Relaxed point defects in Zr3Al3C5 (P63/mmc)

Each is one defect in a periodic cell, named by the atoms that it adds and removes. Nearby atoms may have rearranged, and its site needn't be the most stable one. Unless it was free, the lattice is the bulk crystal's, which may come from another functional.

One Al vacancy (Al41C70Zr42), relaxed in r2SCAN:
153
Lattice="-8.3711 -2.8998 0 6.6969 -5.7997 0 0 0 27.6382" pbc="T T T"
Zr -1.676 -8.693 0.046
Zr -3.342 -5.801 0.046
Zr -0.005 -5.804 0.046
Zr 3.358 -5.794 0.026
Zr -5.033 -2.894 0.026
Zr -1.674 -2.911 0.026
Zr 1.674 -2.9 0.003
C -1.674 -6.766 1.448
C 1.672 -6.768 1.393
C -6.712 -3.854 1.392
C -3.346 -3.867 1.393
C -0.003 -3.885 1.392
C 3.366 -3.86 1.392
C -1.674 -0.964 1.393
Zr -3.348 -1.933 2.634
Zr -5.025 -4.841 2.656
Zr 1.668 -4.827 2.656
Zr 0.008 -1.931 2.656
Zr -0.039 -7.714 2.785
Zr -1.671 -4.877 2.785
Zr 5.059 -4.808 2.785
C 1.674 -2.9 4.116
C 3.385 -5.803 4.175
C -3.471 -5.737 4.209
C 0.115 -5.725 4.209
C -5.038 -2.867 4.175
C -1.695 -2.93 4.175
C 0.007 -0.137 4.209
Al 1.739 -6.753 4.889
Al -6.662 -3.933 4.898
Al 3.273 -3.864 4.898
Al -3.392 -3.817 4.889
Al 0.04 -3.803 4.898
Al -1.695 -1.029 4.889
Al -1.673 -8.563 6.468
Al -3.231 -5.869 6.468
Al -0.118 -5.867 6.468
C 1.65 -6.749 6.875
Al 3.353 -5.794 6.923
C -6.727 -3.852 6.878
C -3.351 -3.896 6.875
C 0.003 -3.9 6.878
C 3.376 -3.847 6.878
Al -5.03 -2.899 6.923
Al -1.672 -2.906 6.923
C -1.647 -0.954 6.875
C -1.674 -6.766 7.012
Al 1.674 -2.9 7.055
Al -1.674 -6.766 8.9
Al 1.614 -6.729 8.861
Al -0.02 -3.954 8.87
Al -3.351 -3.937 8.861
Al -6.763 -3.806 8.87
Al 3.434 -3.84 8.87
Al -1.612 -0.933 8.861
C 1.674 -2.9 9.528
C 3.357 -5.795 9.581
C -5.031 -2.895 9.581
C -1.674 -2.91 9.581
C -3.344 -5.797 9.742
C 0 -5.805 9.742
C 6.692 -5.797 9.742
Zr -3.348 -1.933 11.117
Zr -0.01 -7.726 11.169
Zr -5.019 -4.831 11.153
Zr -1.676 -4.845 11.169
Zr 1.674 -4.837 11.153
Zr 5.034 -4.828 11.169
Zr -0.003 -1.931 11.153
C 1.687 -6.763 12.436
C -6.698 -3.874 12.443
C -3.357 -3.857 12.436
C 0.007 -3.864 12.443
C 3.343 -3.862 12.443
C -1.678 -0.979 12.436
C -1.674 -6.766 12.46
Zr -3.349 -5.798 13.83
Zr 0.002 -5.8 13.83
Zr 3.352 -5.802 13.809
Zr -5.022 -2.896 13.809
Zr -1.678 -2.902 13.809
Zr 1.674 -2.9 13.809
Zr -0.001 -0.001 13.83
C -0.005 -7.73 15.217
C -5.023 -4.831 15.21
C -1.675 -4.839 15.217
C 1.676 -4.834 15.21
C 5.028 -4.83 15.217
C -3.348 -1.933 15.208
C -0.001 -1.935 15.21
Zr -1.674 -6.766 16.484
Zr 1.684 -6.766 16.47
Zr -6.694 -3.872 16.463
Zr -3.354 -3.858 16.47
Zr 0.003 -3.861 16.463
Zr 3.342 -3.866 16.463
Zr -1.679 -0.976 16.47
C 3.344 -5.808 18.008
C -5.014 -2.9 18.008
C -1.679 -2.892 18.008
C 1.674 -2.9 17.998
C -3.358 -5.796 18.101
C 0.009 -5.793 18.101
C 0.001 -0.011 18.101
Al 0.036 -7.752 18.725
Al 4.988 -4.855 18.725
Al -5.061 -4.814 18.737
Al -1.676 -4.792 18.725
Al 1.71 -4.81 18.737
Al 0.002 -1.976 18.737
Al -3.348 -1.933 18.75
Al -3.349 -5.8 20.593
Al 0 -5.799 20.593
Al 0 -0.001 20.593
C -0.001 -7.732 20.737
C -5.023 -4.833 20.744
C -1.674 -4.834 20.737
C 1.674 -4.833 20.744
C 5.024 -4.833 20.737
C 0 -1.933 20.744
Al 3.35 -5.798 20.84
Al -5.024 -2.9 20.84
Al -1.674 -2.901 20.84
C -3.348 -1.933 20.751
Al 1.674 -2.9 20.865
Al -0.034 -7.715 22.739
Al -1.673 -4.872 22.739
Al 5.055 -4.813 22.739
Al -4.985 -4.852 22.751
Al 1.639 -4.856 22.751
Al -3.348 -1.933 22.766
Al -0.003 -1.891 22.751
C 3.352 -5.791 23.405
C -5.032 -2.901 23.405
C -1.669 -2.907 23.405
C 1.674 -2.9 23.392
C -1.676 -8.689 23.493
C -3.339 -5.804 23.493
C -0.008 -5.806 23.493
Zr -1.674 -6.766 25.028
Zr 1.666 -6.765 25.016
Zr -6.7 -3.858 25.005
Zr -3.345 -3.875 25.016
Zr -0.005 -3.873 25.005
Zr 3.357 -3.867 25.005
Zr -1.669 -0.96 25.016
C 0.004 -7.736 26.281
C -5.022 -4.835 26.265
C -1.673 -4.827 26.281
C 1.672 -4.833 26.265
C 5.017 -4.835 26.281
C -3.348 -1.933 26.263
C 0.001 -1.932 26.265
